Relaxed structures from a DFT study of B on Si's site at the Si core of the basal 90° Shockley partial in SiC (P63mc)

They can include metastable forms and reference structures, such as a clean host or a free molecule. Learned potentials proposed many of the starting structures, and made any amorphous part.

The defect in the dipole's cell (BC448Si447, charge -1), relaxed in r2SCAN:
896
Lattice="19.5527 -20.1928 -1.5565 17.7566 20.1928 1.5522 0 0 12.3107" pbc="T T T"
Si 8.973 -2.388 -0.184
C 8.889 -5.506 -0.063
Si 30.377 -2.075 -0.052
C 17.582 -17.965 -0.011
Si 19.37 -17.342 -0.007
C 19.456 -15.449 -0.009
Si 15.94 -14.796 -0.009
Si 21.244 -14.823 -0.01
C 15.972 -12.906 -0.01
C 21.284 -12.921 -0.012
Si 14.206 -12.28 -0.012
Si 19.512 -12.288 -0.011
Si 24.853 -12.307 -0.019
C 14.205 -10.405 -0.013
C 19.521 -10.396 -0.011
C 24.866 -10.396 -0.014
Si 12.429 -9.795 -0.015
Si 17.742 -9.767 -0.011
Si 23.085 -9.753 -0.011
Si 28.433 -9.755 -0.016
C 12.411 -7.919 -0.019
C 17.72 -7.875 -0.01
C 23.077 -7.844 -0.008
C 28.442 -7.826 -0.011
Si 8.883 -7.356 -0.036
Si 14.171 -7.285 -0.012
Si 19.49 -7.241 -0.008
Si 24.86 -7.193 -0.007
Si 30.234 -7.199 -0.016
C 14.129 -5.407 -0.008
C 19.434 -5.352 -0.006
C 24.833 -5.285 -0.002
C 30.262 -5.287 -0.02
Si 10.644 -4.889 -0.019
Si 5.408 -4.814 -0.021
Si 15.874 -4.749 -0.005
Si 21.201 -4.705 -0.006
Si 32.078 -4.68 -0.01
Si 26.621 -4.6 0.021
C 10.651 -3.057 -0.008
C 5.489 -2.927 -0.018
C 15.772 -2.858 0.003
C 21.08 -2.814 -0.004
C 32.164 -2.774 -0.014
Si 13.988 -2.255 0.005
Si 3.789 -2.239 0.012
Si 19.264 -2.198 0
Si 24.649 -2.112 0.006
C 13.783 -0.366 0.03
C 19.042 -0.314 0.008
C 36.011 -0.302 -0.002
C 26.572 -2.664 0.067
C 4.053 -0.346 0.073
Si 5.931 0.243 0.124
Si 11.99 0.228 0.073
Si 27.213 0.545 0.315
Si 9.405 0.204 1.203
C 8.07 -3.029 1.363
Si 25.108 0.525 1.397
C 8.967 2.096 1.414
C 20.232 -17.98 1.536
C 22.12 -15.465 1.53
C 16.81 -15.432 1.528
Si 18.585 -14.808 1.528
Si 23.92 -14.849 1.523
C 13.328 -12.884 1.528
C 18.625 -12.912 1.528
C 23.954 -12.938 1.522
Si 16.857 -12.282 1.527
Si 22.179 -12.294 1.526
C 11.549 -10.414 1.524
C 16.86 -10.399 1.527
C 22.191 -10.394 1.528
C 27.541 -10.406 1.522
Si 9.773 -9.811 1.521
Si 15.084 -9.778 1.526
Si 20.409 -9.761 1.529
Si 25.761 -9.75 1.525
C 9.765 -7.945 1.51
C 15.063 -7.895 1.526
C 20.392 -7.862 1.53
C 25.764 -7.829 1.53
Si 11.529 -7.328 1.525
Si 16.824 -7.257 1.529
Si 22.169 -7.222 1.531
Si 27.55 -7.177 1.531
C 6.256 -5.458 1.516
C 11.508 -5.466 1.529
C 16.771 -5.372 1.533
C 22.119 -5.33 1.533
C 27.56 -5.258 1.539
Si 8.029 -4.879 1.458
Si 13.241 -4.789 1.53
Si 18.527 -4.726 1.534
Si 23.895 -4.67 1.533
Si 29.388 -4.641 1.528
C 2.888 -2.871 1.543
C 13.166 -2.897 1.543
C 18.41 -2.834 1.539
C 23.78 -2.778 1.535
C 29.465 -2.741 1.524
Si 6.371 -2.359 1.527
Si 11.395 -2.312 1.527
Si 16.61 -2.217 1.545
Si 21.943 -2.174 1.534
Si 33.116 -2.171 1.531
C 21.7 -0.293 1.532
C 33.365 -0.28 1.51
Si 19.9 0.326 1.543
Si 35.163 0.337 1.529
Si 29.949 0.403 1.493
C 19.729 2.219 1.543
C 24.92 2.379 1.546
Si 5.181 2.797 1.546
Si 10.752 2.758 1.516
Si 16.156 2.821 1.548
Si 21.478 2.859 1.539
Si 31.861 2.894 1.547
C 5.249 4.698 1.536
C 10.688 4.661 1.532
C 16.068 4.713 1.544
C 21.399 4.746 1.544
C 31.925 4.779 1.544
Si 7.057 5.31 1.509
Si 12.47 5.317 1.54
Si 17.841 5.353 1.544
Si 23.152 5.396 1.547
Si 28.431 5.44 1.537
C 7.078 7.232 1.527
C 12.444 7.229 1.541
C 17.798 7.25 1.544
C 23.12 7.279 1.544
C 28.43 7.311 1.536
Si 10.655 7.858 1.538
Si 16.014 7.87 1.544
Si 21.344 7.883 1.543
Si 26.654 7.908 1.542
C 10.658 9.776 1.542
C 16.007 9.766 1.544
C 21.329 9.763 1.542
C 26.646 9.772 1.536
Si 14.229 10.406 1.544
Si 19.559 10.394 1.544
Si 24.869 10.378 1.539
C 24.866 12.248 1.535
C 14.25 12.313 1.546
C 19.572 12.286 1.545
Si 16.039 12.932 1.547
Si 21.347 12.897 1.542
C 16.095 14.826 1.55
C 21.388 14.78 1.544
Si 27.666 -2.075 1.585
C 11.153 -0.422 1.594
C 1.343 -0.317 1.554
C 16.388 -0.332 1.564
Si 3.15 0.302 1.57
Si 14.57 0.284 1.586
C 3.353 2.194 1.553
C 14.382 2.178 1.552
C 30.094 2.29 1.559
Si 26.668 2.988 1.586
C 26.667 4.846 1.564
Si 17.89 15.45 1.551
C 18.004 17.347 1.557
Si 16.254 17.996 1.555
C 28.184 -0.227 1.694
C 6.743 -0.523 1.76
C 8.275 -0.527 2.473
Si 8.807 -2.359 2.907
Si 8.883 -7.343 3.045
C 8.878 -5.482 3.02
Si 10.617 -4.834 3.05
Si 24.685 -2.111 3.045
C 24.412 -0.233 3.008
C 30.825 -0.245 3.01
Si 7.941 2.72 2.973
C 7.954 4.643 3.027
C 17.577 -17.964 3.069
Si 19.366 -17.341 3.072
C 19.454 -15.448 3.069
Si 15.952 -14.782 3.067
Si 21.241 -14.822 3.067
C 15.98 -12.897 3.067
C 21.283 -12.92 3.065
Si 14.21 -12.278 3.068
Si 19.511 -12.287 3.067
Si 24.855 -12.309 3.059
C 14.207 -10.405 3.066
C 19.52 -10.396 3.068
C 24.868 -10.398 3.064
Si 12.431 -9.799 3.063
Si 17.742 -9.767 3.068
Si 23.085 -9.753 3.067
Si 28.433 -9.754 3.064
C 12.417 -7.929 3.059
C 17.72 -7.875 3.069
C 23.077 -7.844 3.069
C 28.442 -7.825 3.072
Si 14.173 -7.286 3.063
Si 19.49 -7.24 3.07
Si 24.86 -7.194 3.068
Si 30.233 -7.197 3.075
C 14.132 -5.408 3.065
C 19.435 -5.352 3.073
C 24.834 -5.287 3.068
C 30.262 -5.281 3.083
Si 5.408 -4.82 3.066
Si 15.874 -4.747 3.072
Si 21.202 -4.704 3.072
Si 32.086 -4.691 3.076
Si 26.624 -4.611 3.067
C 5.494 -2.941 3.074
C 10.574 -2.938 3.057
C 15.768 -2.854 3.08
C 21.082 -2.814 3.075
C 32.185 -2.799 3.082
C 26.576 -2.685 3.059
Si 3.783 -2.248 3.083
Si 13.979 -2.249 3.087
Si 19.267 -2.199 3.077
Si 30.414 -2.103 3.069
C 13.696 -0.366 3.142
C 3.969 -0.35 3.114
C 19.052 -0.315 3.078
C 36.001 -0.301 3.082
Si 5.763 0.24 3.148
Si 0.501 0.322 3.098
Si 17.252 0.31 3.089
Si 22.566 0.355 3.053
Si 32.563 0.362 3.061
C 6.067 2.131 3.069
C 11.662 2.12 3.087
C 17.073 2.204 3.084
C 22.36 2.244 3.081
C 32.717 2.256 3.078
C 27.534 2.38 3.129
Si 2.487 2.831 3.095
Si 13.454 2.783 3.091
Si 18.832 2.84 3.081
Si 24.081 2.919 3.098
Si 34.487 2.871 3.079
Si 29.282 2.995 3.089
C 13.377 4.682 3.082
C 18.743 4.729 3.082
C 24.035 4.796 3.096
C 29.305 4.85 3.079
Si 9.759 5.282 3.066
Si 15.159 5.336 3.083
Si 20.506 5.368 3.083
Si 25.786 5.444 3.097
Si 31.072 5.434 3.082
C 9.758 7.21 3.076
C 15.122 7.24 3.083
C 20.464 7.26 3.082
C 25.771 7.312 3.085
Si 7.979 7.867 3.07
Si 13.334 7.863 3.082
Si 18.685 7.876 3.082
Si 23.995 7.899 3.083
Si 29.311 7.912 3.078
C 13.332 9.77 3.083
C 18.672 9.765 3.082
C 23.984 9.768 3.078
Si 11.553 10.424 3.082
Si 16.899 10.4 3.083
Si 22.212 10.387 3.081
C 11.568 12.347 3.086
C 16.918 12.298 3.085
C 22.216 12.269 3.081
Si 18.699 12.918 3.085
Si 23.99 12.865 3.073
Si 13.365 12.956 3.085
C 18.752 14.808 3.088
C 13.411 14.856 3.086
Si 20.538 15.427 3.086
Si 15.22 15.47 3.089
C 15.329 17.367 3.091
Si 18.91 17.979 3.097
Si 11.82 0.219 3.189
Si 27.889 0.563 3.395
Si 8.338 0.213 4.295
C 8.056 -3.008 4.497
Si 29.965 0.539 4.485
C 8.795 2.082 4.504
C 20.227 -17.978 4.611
Si 22.034 -17.359 4.613
C 22.118 -15.464 4.605
C 16.807 -15.434 4.607
Si 18.584 -14.81 4.608
Si 23.919 -14.848 4.598
C 13.328 -12.888 4.606
C 18.624 -12.913 4.607
C 23.954 -12.937 4.598
Si 16.857 -12.282 4.607
Si 22.178 -12.294 4.603
C 11.55 -10.414 4.603
C 16.86 -10.398 4.607
C 22.191 -10.394 4.605
C 27.54 -10.406 4.599
Si 9.774 -9.812 4.597
Si 15.084 -9.777 4.606
Si 20.409 -9.76 4.607
Si 25.761 -9.749 4.603
C 9.766 -7.947 4.584
C 15.062 -7.893 4.605
C 20.393 -7.86 4.608
C 25.762 -7.828 4.607
Si 11.528 -7.326 4.589
Si 16.824 -7.257 4.608
Si 22.171 -7.219 4.608
Si 27.544 -7.17 4.611
C 6.257 -5.464 4.598
C 11.507 -5.46 4.583
C 16.771 -5.372 4.61
C 22.126 -5.325 4.61
C 27.536 -5.239 4.619
Si 8.02 -4.87 4.557
Si 13.248 -4.8 4.604
Si 18.527 -4.726 4.611
Si 23.906 -4.662 4.607
Si 29.339 -4.593 4.61
C 2.888 -2.865 4.624
C 13.18 -2.919 4.615
C 18.41 -2.834 4.615
C 23.813 -2.764 4.601
C 29.343 -2.622 4.607
Si 11.414 -2.365 4.627
Si 6.375 -2.3 4.61
Si 16.612 -2.218 4.618
Si 21.959 -2.168 4.609
Si 33.125 -2.171 4.615
C 1.353 -0.316 4.648
C 16.403 -0.332 4.625
C 21.71 -0.29 4.593
C 33.361 -0.28 4.618
Si 14.596 0.286 4.641
Si 19.906 0.326 4.609
Si 35.154 0.338 4.624
Si 25.123 0.379 4.628
C 3.366 2.189 4.637
C 14.398 2.18 4.624
C 19.725 2.219 4.62
C 24.967 2.282 4.63
C 30.15 2.391 4.616
Si 10.683 2.686 4.6
Si 5.201 2.783 4.63
Si 16.164 2.824 4.622
Si 21.474 2.856 4.623
Si 31.895 2.935 4.618
C 10.655 4.621 4.611
C 5.256 4.688 4.617
C 16.073 4.714 4.621
C 21.397 4.746 4.621
C 26.665 4.841 4.635
C 31.946 4.809 4.618
Si 7.064 5.296 4.589
Si 12.453 5.298 4.617
Si 17.844 5.355 4.621
Si 23.147 5.408 4.626
Si 28.429 5.447 4.627
C 7.081 7.224 4.605
C 12.436 7.218 4.619
C 17.8 7.251 4.621
C 23.117 7.287 4.621
C 28.428 7.317 4.621
Si 10.653 7.859 4.615
Si 16.015 7.871 4.621
Si 21.342 7.886 4.621
Si 26.653 7.913 4.621
C 10.658 9.776 4.619
C 16.007 9.767 4.622
C 21.328 9.765 4.62
C 26.645 9.775 4.613
Si 14.23 10.408 4.622
Si 19.558 10.395 4.622
Si 24.869 10.382 4.616
C 14.25 12.315 4.624
C 19.57 12.286 4.623
C 24.867 12.253 4.612
Si 16.039 12.932 4.625
Si 21.346 12.896 4.621
C 16.094 14.826 4.627
C 21.387 14.778 4.623
Si 17.89 15.452 4.628
C 18.003 17.35 4.635
Si 16.251 17.996 4.634
Si 27.382 -2.057 4.652
C 6.592 -0.403 4.689
C 26.902 -0.237 4.717
Si 3.175 0.298 4.671
Si 26.675 2.979 4.656
C 11.023 -0.535 4.838
C 9.481 -0.555 5.514
Si 8.973 -2.388 5.971
C 17.573 -17.965 6.148
C 19.453 -15.45 6.148
Si 15.938 -14.797 6.145
Si 21.242 -14.824 6.146
C 15.972 -12.906 6.144
C 21.284 -12.921 6.144
Si 14.206 -12.28 6.145
Si 19.512 -12.288 6.145
Si 24.853 -12.307 6.136
C 14.205 -10.405 6.144
C 19.521 -10.397 6.145
C 24.866 -10.396 6.142
Si 12.429 -9.795 6.141
Si 17.742 -9.767 6.146
Si 23.084 -9.753 6.144
Si 28.433 -9.754 6.14
C 12.412 -7.919 6.137
C 17.72 -7.874 6.146
C 23.076 -7.844 6.147
C 28.441 -7.825 6.146
Si 8.883 -7.357 6.12
Si 14.171 -7.285 6.144
Si 19.49 -7.24 6.147
Si 24.859 -7.193 6.147
Si 30.232 -7.195 6.14
C 8.889 -5.506 6.093
C 14.129 -5.407 6.148
C 19.435 -5.352 6.149
C 30.258 -5.278 6.139
Si 10.644 -4.889 6.137
Si 5.408 -4.814 6.135
Si 21.202 -4.704 6.148
Si 32.077 -4.682 6.146
C 10.651 -3.057 6.147
C 5.489 -2.927 6.138
C 21.083 -2.812 6.146
C 32.162 -2.781 6.143
Si 30.374 -2.092 6.14
C 30.656 -0.208 6.118
Si 32.484 0.372 6.134
C 11.689 2.121 6.143
Si 7.952 2.724 6.092
C 7.958 4.646 6.127
Si 9.76 5.285 6.145
Si 7.978 7.867 6.147
Si 19.365 -17.343 6.151
C 24.83 -5.287 6.151
Si 15.874 -4.749 6.15
Si 26.618 -4.607 6.178
C 15.773 -2.858 6.158
C 26.564 -2.683 6.225
Si 13.989 -2.255 6.16
Si 3.788 -2.239 6.168
Si 19.268 -2.198 6.151
Si 24.64 -2.101 6.176
C 13.783 -0.367 6.184
C 4.053 -0.346 6.229
C 19.05 -0.314 6.153
C 24.273 -0.262 6.166
C 35.993 -0.301 6.165
Si 11.991 0.228 6.227
Si 0.488 0.323 6.176
Si 17.242 0.309 6.166
Si 22.527 0.34 6.157
C 6.098 2.14 6.185
C 17.069 2.203 6.164
C 22.355 2.24 6.157
C 32.703 2.258 6.157
C 27.532 2.387 6.193
Si 13.466 2.795 6.154
Si 18.83 2.838 6.161
Si 24.081 2.915 6.162
Si 34.48 2.868 6.161
Si 29.277 2.956 6.163
C 13.382 4.689 6.157
C 18.742 4.728 6.16
C 24.033 4.796 6.156
C 29.304 4.828 6.164
Si 15.162 5.339 6.158
Si 20.506 5.367 6.161
Si 25.784 5.447 6.168
Si 31.068 5.426 6.158
C 9.759 7.213 6.153
C 15.124 7.241 6.159
C 20.464 7.259 6.16
C 25.77 7.315 6.16
Si 13.335 7.862 6.157
Si 18.685 7.876 6.16
Si 23.995 7.9 6.16
Si 29.313 7.914 6.16
C 13.333 9.768 6.159
C 18.672 9.765 6.161
C 23.983 9.769 6.156
Si 11.555 10.42 6.159
Si 16.899 10.4 6.161
Si 22.212 10.388 6.158
C 11.573 12.338 6.164
C 16.917 12.299 6.164
C 22.216 12.269 6.158
Si 18.699 12.918 6.163
Si 23.991 12.863 6.153
Si 13.367 12.953 6.165
C 18.752 14.81 6.166
C 13.416 14.851 6.17
Si 20.537 15.429 6.165
Si 15.222 15.469 6.168
C 15.334 17.366 6.173
Si 18.909 17.98 6.178
Si 5.93 0.243 6.279
Si 27.19 0.557 6.399
Si 9.405 0.204 7.358
C 8.07 -3.029 7.519
Si 8.029 -4.879 7.613
C 8.967 2.096 7.569
C 20.23 -17.98 7.691
C 22.12 -15.466 7.686
C 16.804 -15.435 7.685
Si 18.582 -14.809 7.685
Si 23.92 -14.85 7.678
C 13.327 -12.893 7.684
C 18.623 -12.914 7.684
C 23.954 -12.938 7.677
Si 16.854 -12.286 7.684
Si 22.179 -12.294 7.682
C 11.551 -10.415 7.682
C 16.859 -10.402 7.684
C 22.191 -10.394 7.683
C 27.54 -10.405 7.678
Si 9.774 -9.813 7.677
Si 15.084 -9.78 7.683
Si 20.408 -9.761 7.684
Si 25.761 -9.749 7.681
C 9.765 -7.946 7.666
C 15.063 -7.896 7.682
C 20.39 -7.863 7.686
C 25.763 -7.828 7.685
Si 11.53 -7.328 7.681
Si 16.824 -7.257 7.685
Si 22.167 -7.224 7.686
Si 27.548 -7.175 7.689
C 6.256 -5.458 7.671
C 11.508 -5.466 7.685
C 16.772 -5.372 7.688
C 22.116 -5.334 7.688
C 27.556 -5.256 7.699
Si 13.242 -4.788 7.686
Si 18.527 -4.725 7.689
Si 23.891 -4.675 7.687
Si 29.383 -4.636 7.695
C 2.887 -2.871 7.698
C 13.166 -2.897 7.698
C 18.411 -2.833 7.692
C 23.768 -2.793 7.689
C 29.455 -2.734 7.704
Si 6.372 -2.359 7.683
Si 11.396 -2.312 7.682
Si 16.611 -2.217 7.699
Si 21.94 -2.171 7.69
Si 33.098 -2.169 7.693
Si 27.652 -2.074 7.726
C 11.154 -0.421 7.749
C 1.342 -0.317 7.71
C 16.39 -0.331 7.715
C 21.672 -0.296 7.687
C 33.311 -0.276 7.691
Si 3.15 0.302 7.725
Si 14.571 0.284 7.739
Si 19.891 0.325 7.695
Si 35.135 0.339 7.699
Si 29.899 0.418 7.734
Si 25.21 0.525 7.709
C 3.352 2.194 7.708
C 14.382 2.178 7.707
C 19.725 2.219 7.699
C 30.092 2.294 7.699
C 24.932 2.385 7.708
Si 5.181 2.797 7.701
Si 10.753 2.758 7.672
Si 16.156 2.821 7.702
Si 21.477 2.855 7.698
Si 31.856 2.894 7.696
Si 26.666 3.022 7.725
C 5.249 4.698 7.692
C 10.688 4.661 7.687
C 16.068 4.713 7.699
C 21.398 4.745 7.7
C 31.925 4.78 7.697
C 26.668 4.871 7.71
Si 7.057 5.31 7.665
Si 12.47 5.317 7.696
Si 17.841 5.353 7.698
Si 23.152 5.396 7.702
Si 28.437 5.441 7.709
C 7.078 7.232 7.683
C 12.444 7.229 7.697
C 17.798 7.25 7.699
C 23.12 7.28 7.699
C 28.434 7.313 7.701
Si 10.655 7.858 7.693
Si 16.014 7.871 7.699
Si 21.344 7.883 7.699
Si 26.655 7.907 7.701
C 10.658 9.776 7.697
C 16.006 9.766 7.7
C 21.329 9.763 7.697
C 26.646 9.772 7.692
Si 14.229 10.406 7.7
Si 19.559 10.394 7.699
Si 24.869 10.378 7.694
C 24.866 12.248 7.69
C 14.25 12.313 7.704
C 19.571 12.286 7.701
Si 16.038 12.932 7.704
Si 21.347 12.897 7.698
C 16.093 14.827 7.708
C 21.388 14.78 7.699
Si 17.888 15.451 7.707
C 17.999 17.348 7.715
Si 16.247 17.996 7.714
C 28.171 -0.232 7.773
C 6.744 -0.523 7.915
C 8.276 -0.527 8.628
Si 8.807 -2.359 9.062
Si 7.941 2.72 9.128
C 17.574 -17.964 9.224
Si 19.365 -17.341 9.227
C 19.453 -15.449 9.224
Si 15.939 -14.798 9.224
Si 21.241 -14.822 9.223
C 15.972 -12.909 9.223
C 21.282 -12.92 9.221
Si 14.206 -12.285 9.223
Si 19.511 -12.288 9.222
Si 24.855 -12.309 9.214
C 14.207 -10.409 9.222
C 19.52 -10.397 9.223
C 24.868 -10.397 9.219
Si 12.432 -9.799 9.219
Si 17.741 -9.769 9.223
Si 23.085 -9.753 9.222
Si 28.432 -9.753 9.219
C 12.418 -7.929 9.215
C 17.719 -7.876 9.224
C 23.077 -7.844 9.224
C 28.441 -7.825 9.228
Si 8.883 -7.344 9.2
Si 14.173 -7.286 9.219
Si 19.489 -7.241 9.225
Si 24.86 -7.192 9.224
Si 30.233 -7.198 9.231
C 8.878 -5.482 9.176
C 14.132 -5.408 9.22
C 19.433 -5.353 9.228
C 24.831 -5.285 9.226
C 30.26 -5.284 9.241
Si 5.409 -4.82 9.221
Si 10.618 -4.834 9.205
Si 15.874 -4.747 9.227
Si 21.2 -4.706 9.227
Si 32.075 -4.678 9.233
Si 26.619 -4.598 9.226
C 5.495 -2.941 9.229
C 10.574 -2.938 9.212
C 15.769 -2.854 9.235
C 21.077 -2.817 9.229
C 32.16 -2.775 9.242
C 26.568 -2.66 9.22
Si 3.784 -2.249 9.237
Si 13.98 -2.248 9.242
Si 19.264 -2.198 9.232
Si 24.64 -2.117 9.209
C 19.04 -0.315 9.232
C 24.279 -0.284 9.193
C 35.998 -0.301 9.235
Si 17.246 0.31 9.244
Si 22.517 0.335 9.222
Si 32.504 0.377 9.249
Si 27.223 0.588 9.171
C 6.068 2.131 9.224
C 11.662 2.12 9.243
C 17.07 2.204 9.239
C 22.355 2.237 9.239
C 32.702 2.259 9.237
Si 2.486 2.831 9.25
Si 13.454 2.783 9.246
Si 18.828 2.84 9.236
Si 24.082 2.916 9.248
Si 34.478 2.87 9.237
C 7.954 4.643 9.182
C 13.377 4.682 9.237
C 18.742 4.729 9.237
C 29.312 4.805 9.248
Si 9.759 5.281 9.221
Si 15.159 5.335 9.239
Si 20.505 5.369 9.237
Si 31.065 5.42 9.237
C 9.758 7.211 9.231
C 15.122 7.24 9.238
C 20.464 7.26 9.237
C 25.77 7.31 9.243
Si 7.978 7.867 9.225
Si 13.334 7.863 9.238
Si 18.685 7.876 9.237
Si 23.995 7.899 9.239
Si 29.313 7.911 9.238
C 13.332 9.77 9.239
C 18.672 9.765 9.238
C 23.984 9.768 9.234
Si 11.553 10.425 9.237
Si 16.899 10.4 9.239
Si 22.212 10.387 9.236
C 11.567 12.348 9.241
C 16.918 12.299 9.241
C 22.217 12.269 9.236
Si 18.699 12.918 9.24
Si 23.991 12.865 9.229
Si 13.363 12.959 9.242
C 18.752 14.808 9.244
C 13.407 14.86 9.246
Si 20.537 15.427 9.241
Si 15.216 15.473 9.246
Si 30.377 -2.068 9.277
C 3.971 -0.35 9.267
C 13.698 -0.366 9.297
Si 5.765 0.24 9.303
Si 11.821 0.219 9.344
Si 0.5 0.321 9.251
C 27.54 2.411 9.261
Si 29.29 2.919 9.257
C 24.032 4.796 9.252
Si 25.785 5.441 9.253
C 15.318 17.373 9.25
Si 18.908 17.98 9.253
C 30.663 -0.161 9.364
Si 8.338 0.213 10.45
C 9.766 -7.948 10.739
Si 11.528 -7.326 10.744
C 11.507 -5.46 10.738
Si 8.02 -4.87 10.712
C 8.056 -3.008 10.652
Si 25.143 0.371 10.711
C 8.795 2.082 10.659
Si 7.064 5.296 10.744
C 20.231 -17.978 10.764
Si 22.037 -17.359 10.767
C 22.12 -15.464 10.76
C 16.805 -15.435 10.763
Si 18.583 -14.81 10.763
Si 23.919 -14.848 10.753
C 13.323 -12.898 10.762
C 18.623 -12.914 10.762
C 23.954 -12.937 10.753
Si 16.855 -12.286 10.762
Si 22.179 -12.293 10.758
C 11.551 -10.416 10.757
C 16.859 -10.401 10.761
C 22.191 -10.394 10.761
C 27.539 -10.407 10.755
Si 9.774 -9.813 10.752
Si 15.084 -9.778 10.76
Si 20.409 -9.761 10.762
Si 25.761 -9.749 10.758
C 15.062 -7.893 10.76
C 20.392 -7.862 10.763
C 25.761 -7.828 10.763
Si 16.823 -7.257 10.762
Si 22.169 -7.222 10.764
Si 27.542 -7.168 10.766
C 6.257 -5.464 10.753
C 16.77 -5.372 10.766
C 22.122 -5.329 10.766
C 27.533 -5.237 10.775
Si 13.248 -4.799 10.76
Si 18.526 -4.726 10.767
Si 23.901 -4.67 10.767
Si 29.337 -4.598 10.768
C 2.89 -2.866 10.778
C 13.181 -2.919 10.77
C 18.409 -2.834 10.772
C 23.798 -2.781 10.768
C 29.332 -2.647 10.771
Si 11.415 -2.365 10.783
Si 6.375 -2.3 10.765
Si 16.611 -2.217 10.775
Si 21.945 -2.17 10.765
Si 33.125 -2.166 10.768
Si 27.408 -2.03 10.806
C 6.593 -0.403 10.845
C 1.358 -0.317 10.799
C 16.401 -0.331 10.783
C 21.66 -0.296 10.759
C 33.364 -0.276 10.767
Si 3.178 0.298 10.824
Si 14.595 0.286 10.798
Si 19.88 0.325 10.771
Si 35.157 0.338 10.774
B 30.317 0.595 10.759
C 3.367 2.188 10.791
C 14.397 2.18 10.78
C 19.719 2.219 10.776
C 30.125 2.197 10.781
C 24.971 2.275 10.775
Si 10.684 2.685 10.755
Si 5.201 2.783 10.784
Si 16.163 2.824 10.778
Si 21.469 2.858 10.771
Si 31.866 2.901 10.777
Si 26.682 2.968 10.804
C 10.655 4.621 10.766
C 5.256 4.688 10.772
C 16.072 4.714 10.776
C 21.395 4.748 10.776
C 26.666 4.832 10.793
C 31.924 4.78 10.777
Si 12.453 5.297 10.773
Si 17.843 5.355 10.776
Si 23.145 5.409 10.778
Si 28.432 5.427 10.779
C 7.081 7.224 10.76
C 12.436 7.218 10.774
C 17.8 7.251 10.776
C 23.115 7.287 10.777
C 28.43 7.303 10.776
Si 10.653 7.859 10.77
Si 16.015 7.871 10.776
Si 21.341 7.886 10.776
Si 26.654 7.906 10.778
C 10.658 9.777 10.774
C 16.007 9.767 10.777
C 21.328 9.765 10.775
C 26.646 9.769 10.769
Si 14.229 10.408 10.777
Si 19.558 10.395 10.777
Si 24.87 10.379 10.771
C 14.25 12.316 10.779
C 19.571 12.286 10.778
C 24.868 12.252 10.767
Si 16.039 12.933 10.78
Si 21.346 12.896 10.776
C 16.093 14.828 10.782
C 21.388 14.778 10.778
Si 17.889 15.452 10.783
C 18.001 17.351 10.79
Si 16.249 17.997 10.788
C 27.029 -0.194 10.895
C 11.024 -0.535 10.993
C 9.481 -0.555 11.669
C 24.26 -0.26 12.249
C 30.646 -0.163 12.157
Si 7.953 2.724 12.247
Si 0.498 0.323 12.325
Si 17.238 0.309 12.328
Si 22.503 0.346 12.282
Si 32.512 0.377 12.288
C 6.098 2.141 12.34
C 11.688 2.121 12.299
C 17.067 2.203 12.321
C 22.353 2.243 12.305
C 32.704 2.258 12.314
Si 13.466 2.795 12.31
Si 18.828 2.839 12.317
Si 24.079 2.921 12.301
Si 29.277 2.896 12.316
Si 34.481 2.869 12.316
C 7.958 4.646 12.282
C 13.382 4.689 12.312
C 18.742 4.728 12.316
C 24.033 4.796 12.309
C 29.302 4.787 12.31
Si 9.76 5.285 12.301
Si 15.162 5.339 12.313
Si 20.505 5.368 12.315
Si 25.787 5.436 12.326
Si 31.059 5.412 12.315
C 9.759 7.213 12.308
C 15.124 7.241 12.314
C 20.464 7.26 12.315
C 25.771 7.306 12.317
Si 7.978 7.867 12.302
Si 13.335 7.862 12.312
Si 18.685 7.876 12.316
Si 23.996 7.897 12.315
Si 29.311 7.911 12.311
C 13.334 9.768 12.314
C 18.672 9.765 12.316
C 23.984 9.767 12.311
Si 11.555 10.42 12.314
Si 16.899 10.4 12.316
Si 22.212 10.386 12.313
C 11.574 12.336 12.318
C 16.918 12.299 12.318
C 22.217 12.268 12.313
Si 18.699 12.918 12.318
Si 23.991 12.862 12.308
Si 13.366 12.957 12.319
C 18.752 14.809 12.32
C 13.414 14.858 12.322
Si 20.538 15.429 12.319
Si 15.221 15.471 12.323
C 15.333 17.368 12.327
Si 18.911 17.98 12.332
C 27.516 2.366 12.368
